Relaxed surfaces of SrLaCu2Ni (Cmcm)

Miller indices refer to the conventional cell with roughly a = 4.2 Å, b = 26.3 Å, c = 4.2 Å. A slab's termination, or an adsorbate's site, needn't be the most stable one. Unless it was free, the lattice is the bulk crystal's, which may come from another functional.

A (010) slab (4 Cu, 2 La, 2 Ni and 2 Sr atoms), relaxed in r2SCAN:
10
Lattice="4.1437 0 0 0 4.1017 0 0 0 26.2373" pbc="T T F"
La 0 3.076 7.781
Ni 2.072 1.025 8.654
Cu 2.072 3.076 9.971
Sr 0 1.025 11.246
Cu 2.072 3.076 12.465
Cu 2.072 1.025 13.773
Sr 0 3.076 14.992
Cu 2.072 1.025 16.267
Ni 2.072 3.076 17.583
La 0 1.025 18.457

A (131) slab (16 Cu, 8 La, 8 Ni and 8 Sr atoms), relaxed in r2SCAN:
40
Lattice="5.8305 0 0 -1.4131 13.8285 0 0 0 25.1623" pbc="T T F"
Cu 3.727 2.239 8.02
Sr 0.772 3.424 8.154
Ni 2.267 6.558 8.318
La -0.647 7.162 8.272
Cu 3.9 11.857 8.403
Sr 0.844 13.152 8.409
Cu 5.148 0.44 8.748
Cu 3.708 4.577 8.664
La 2.266 9.396 9.084
Ni -0.662 9.993 9.317
Cu 0.785 1.254 10.498
Ni 5.186 5.51 10.493
La 2.247 6.115 10.856
Sr 3.682 2.383 10.986
Cu 0.784 11.143 10.953
Cu 0.751 3.571 11.337
Sr 3.694 12.315 11.354
Cu 0.79 13.475 11.643
La -0.692 8.608 11.735
Ni 2.243 9.314 11.918
Ni 2.174 4.514 13.245
La 5.11 5.221 13.427
Cu 3.627 0.354 13.52
Sr 0.723 1.514 13.809
Cu 3.666 10.258 13.825
Cu 3.633 2.686 14.209
Sr 0.735 11.446 14.177
La 2.17 7.713 14.306
Ni -0.769 8.319 14.669
Cu 3.633 12.574 14.664
Ni 5.08 3.836 15.845
La 2.151 4.433 16.078
Cu -0.73 13.389 16.415
Cu 0.709 9.252 16.498
Sr 3.573 0.676 16.753
Cu 0.517 1.972 16.759
Ni 2.151 7.271 16.844
La 5.065 6.666 16.89
Sr 3.645 10.405 17.008
Cu 0.69 11.589 17.142

A (111) slab (16 Cu, 8 La, 8 Ni and 8 Sr atoms), relaxed in r2SCAN with the first 14 atoms held:
40
Lattice="5.8305 0 0 1.4724 13.1997 0 0 0 26.6466" pbc="T T F"
Ni 5.109 8.526 11.145
Cu 3.637 0.569 11.728
Sr 0.721 1.779 11.862
Cu 3.637 3.039 12.002
Cu 6.552 9.839 12.758
Sr 3.637 11.099 12.898
Cu 6.552 12.308 13.032
Ni 5.079 4.352 13.615
La 2.164 5.025 13.689
La 5.079 7.531 13.968
Ni 2.164 8.204 14.043
Cu 0.692 0.247 14.625
Sr 3.607 1.457 14.759
Cu 0.692 2.717 14.899
La 2.248 5.708 8.121
Ni 5.154 5.232 8.283
La 5.162 8.114 8.399
Ni 2.258 8.544 8.664
Sr 3.643 2.132 8.905
Cu 0.77 0.974 8.972
Cu 0.726 3.367 9.083
Cu 3.654 10.193 9.876
Sr 6.579 11.438 9.927
Cu 3.673 12.629 10.095
Ni 2.231 4.613 10.686
La 5.141 5.353 10.882
La 2.223 7.834 11.165
Cu 3.571 9.57 15.684
Sr 6.506 10.815 15.8
Cu 3.574 12.036 16.056
Ni 2.153 4.103 16.318
La 5.037 4.784 16.466
La 2.136 7.156 16.71
Ni 5.047 7.867 16.713
Cu 3.421 2.431 17.557
Cu 5.037 13.175 17.642
Sr 0.627 1.15 17.749
Cu 6.366 9.157 18.293
Sr 3.58 10.392 18.726
Cu 6.457 11.536 18.683

A (101) slab (32 Cu, 16 La, 16 Ni and 16 Sr atoms), relaxed in r2SCAN:
80
Lattice="5.8305 0 0 0 26.238 0 0 0 25.8428" pbc="T T F"
Sr 3.643 2.11 7.804
Sr 0.728 11.009 7.804
Cu 0.764 0.97 7.937
Cu 3.679 12.149 7.937
La 0.801 18.441 8.001
La 3.716 20.916 8.001
Cu 0.855 3.36 8.134
Cu 3.77 9.759 8.134
Ni 3.731 17.976 8.201
Ni 0.816 21.381 8.201
Cu 5.101 13.689 9.098
Sr 2.203 14.904 9.057
Sr 5.119 24.453 9.057
Cu 2.185 25.668 9.098
Cu 5.113 16.155 9.188
Cu 2.198 23.202 9.188
Ni 2.2 4.678 9.639
La 5.096 5.44 9.58
La 2.18 7.679 9.58
Ni 5.115 8.441 9.639
Cu 3.659 0.665 10.59
Cu 0.744 12.454 10.59
Ni 0.779 17.625 10.629
Ni 3.695 21.732 10.629
La 3.692 18.369 10.742
La 0.777 20.988 10.742
Sr 0.734 1.89 10.778
Cu 3.682 3.108 10.825
Cu 0.767 10.011 10.825
Sr 3.649 11.229 10.778
Cu 2.18 13.706 12.107
Sr 5.091 14.896 12.095
Cu 2.189 16.143 12.066
Cu 5.104 23.214 12.066
Sr 2.175 24.461 12.095
Cu 5.096 25.651 12.107
Ni 5.093 4.588 12.3
Ni 2.178 8.531 12.3
La 2.168 5.241 12.374
La 5.084 7.878 12.374
Ni 3.593 17.707 13.542
La 0.688 18.36 13.469
La 3.603 20.997 13.469
Ni 0.678 21.65 13.542
Cu 0.676 0.587 13.736
Sr 3.596 1.777 13.747
Sr 0.681 11.342 13.747
Cu 3.591 12.532 13.736
Cu 0.667 3.024 13.777
Cu 3.582 10.095 13.777
Cu 5.004 16.227 15.018
Cu 2.089 23.13 15.018
La 4.995 5.25 15.1
La 2.079 7.869 15.1
Sr 2.122 15.009 15.065
Sr 5.037 24.348 15.065
Ni 2.076 4.506 15.214
Ni 4.992 8.613 15.214
Cu 5.028 13.784 15.253
Cu 2.112 25.573 15.253
Ni 0.656 17.797 16.204
Ni 3.572 21.56 16.204
La 3.591 18.559 16.263
La 0.675 20.798 16.263
Cu 3.586 0.57 16.745
Cu 3.573 3.036 16.655
Cu 0.658 10.083 16.655
Cu 0.671 12.549 16.745
Sr 0.652 1.785 16.786
Sr 3.568 11.334 16.786
Ni 4.955 4.857 17.642
Ni 2.04 8.262 17.642
Cu 2.001 16.479 17.709
Cu 4.916 22.878 17.709
La 2.055 5.322 17.841
La 4.971 7.797 17.841
Cu 2.092 14.089 17.906
Cu 5.007 25.268 17.906
Sr 5.044 15.229 18.038
Sr 2.128 24.128 18.038
